Relaxed crystal structures

GaSe (P63/mmc), relaxed in r2SCAN+D4:
{"group": "P6_3/mmc", "cell": {"a": 3.758, "c": 16.107}, "sites": [["Ga", "4e", 0, 0, 0.1745], ["Se", "4f", "1/3", "2/3", 0.1029]]}

GaSiAsSe (R3m), relaxed in r2SCAN+D4:
{"group": "R3m", "cell": {"a": 3.703, "c": 24.054}, "sites": [["Ga", "3a", 0, 0, 0], ["Si", "3a", 0, 0, 0.0995], ["As", "3a", 0, 0, 0.8106], ["Se", "3a", 0, 0, 0.6179]]}

GaAlTeSe (P63mc), relaxed in r2SCAN+D4:
{"group": "P6_3mc", "cell": {"a": 3.915, "c": 16.747}, "sites": [["Al", "2a", 0, 0, 0.175], ["Ga", "2a", 0, 0, 0.3226], ["Se", "2b", "1/3", "2/3", 0.1124], ["Te", "2b", "1/3", "2/3", 0.4023]]}

GaAlTeSe (P63mc), relaxed in r2SCAN+rVV10:
{"group": "P6_3mc", "cell": {"a": 3.914, "c": 16.634}, "sites": [["Al", "2a", 0, 0, 0.175], ["Ga", "2a", 0, 0, 0.3238], ["Se", "2b", "1/3", "2/3", 0.1117], ["Te", "2b", "1/3", "2/3", 0.4041]]}

Ga2TeSe (P63mc), relaxed in r2SCAN+D4:
{"group": "P6_3mc", "cell": {"a": 3.927, "c": 16.492}, "sites": [["Ga", "2a", 0, 0, 0.175], ["Ga", "2a", 0, 0, 0.3222], ["Se", "2b", "1/3", "2/3", 0.1093], ["Te", "2b", "1/3", "2/3", 0.4019]]}

Ga3AlTeSe3 (P3m1), relaxed in r2SCAN+D4:
{"group": "P3m1", "cell": {"a": 3.839, "c": 16.411}, "sites": [["Al", "1a", 0, 0, 0.175], ["Ga", "1a", 0, 0, 0.3255], ["Ga", "1a", 0, 0, 0.6897], ["Ga", "1a", 0, 0, 0.8381], ["Se", "1b", "1/3", "2/3", 0.1088], ["Te", "1b", "1/3", "2/3", 0.4089], ["Se", "1c", "2/3", "1/3", 0.6218], ["Se", "1c", "2/3", "1/3", 0.9063]]}

Ga4TeSe3 (P3m1), relaxed in r2SCAN+D4:
{"group": "P3m1", "cell": {"a": 3.84, "c": 16.379}, "sites": [["Ga", "1a", 0, 0, 0.175], ["Ga", "1a", 0, 0, 0.323], ["Ga", "1b", "1/3", "2/3", 0.6872], ["Ga", "1b", "1/3", "2/3", 0.8359], ["Se", "1b", "1/3", "2/3", 0.1066], ["Te", "1b", "1/3", "2/3", 0.4059], ["Se", "1a", 0, 0, 0.6188], ["Se", "1a", 0, 0, 0.9038]]}

Ga3AlTeSe3 (Cm), relaxed in r2SCAN+D4:
{"group": "Cm", "cell": {"a": 13.268, "b": 7.67, "c": 8.579, "beta": 104.82}, "sites": [["Al", "2a", 0.275, 0, 0.6485], ["Ga", "2a", 0.7697, 0, 0.6226], ["Ga", "4b", 0.5255, 0.2491, 0.6318], ["Se", "2a", 0.4639, 0, 0.7656], ["Se", "4b", 0.2129, 0.2533, 0.7695], ["Te", "2a", 0.966, 0, 0.7963], ["Ga", "2a", 0.2243, 0, 0.3487], ["Al", "2a", 0.7212, 0, 0.3235], ["Ga", "4b", 0.477, 0.2513, 0.3384], ["Se", "2a", 0.8704, 0, 0.205], ["Se", "4b", 0.1194, 0.2475, 0.2015], ["Te", "2a", 0.3631, 0, 0.1746]]}

Ga3AlTeSe3 (P1), relaxed in r2SCAN+D4:
{"group": "P1", "cell": {"a": 8.894, "b": 7.674, "c": 10.05, "alpha": 91.04, "beta": 105.52, "gamma": 76.52}, "sites": [["Ga", "1a", 0.132, 0.967, 0.087], ["Al", "1a", 0.1523, 0.4627, 0.1126], ["Se", "1a", 0.311, 0.1716, 0.07], ["Se", "1a", 0.3122, 0.6653, 0.0718], ["Te", "1a", 0.0884, 0.9864, 0.3448], ["Se", "1a", 0.1201, 0.4746, 0.3482], ["Ga", "1a", 0.3009, 0.1793, 0.4382], ["Ga", "1a", 0.2968, 0.6804, 0.4385], ["Ga", "1a", 0.4954, 0.1245, 0.3055], ["Ga", "1a", 0.4942, 0.6227, 0.3084], ["Te", "1a", 0.703, 0.8166, 0.3145], ["Se", "1a", 0.6789, 0.3249, 0.3278], ["Al", "1a", 0.8694, 0.0374, 0.9079], ["Ga", "1a", 0.8905, 0.5287, 0.934], ["Se", "1a", 0.707, 0.8323, 0.9436], ["Se", "1a", 0.7075, 0.3288, 0.9479], ["Se", "1a", 0.9122, 0.0209, 0.6769], ["Te", "1a", 0.944, 0.5108, 0.681], ["Ga", "1a", 0.7312, 0.8167, 0.5836], ["Ga", "1a", 0.7356, 0.315, 0.5806], ["Al", "1a", 0.5268, 0.8723, 0.7126], ["Ga", "1a", 0.5358, 0.374, 0.7086], ["Se", "1a", 0.3501, 0.1723, 0.6905], ["Se", "1a", 0.3466, 0.6713, 0.6915]]}
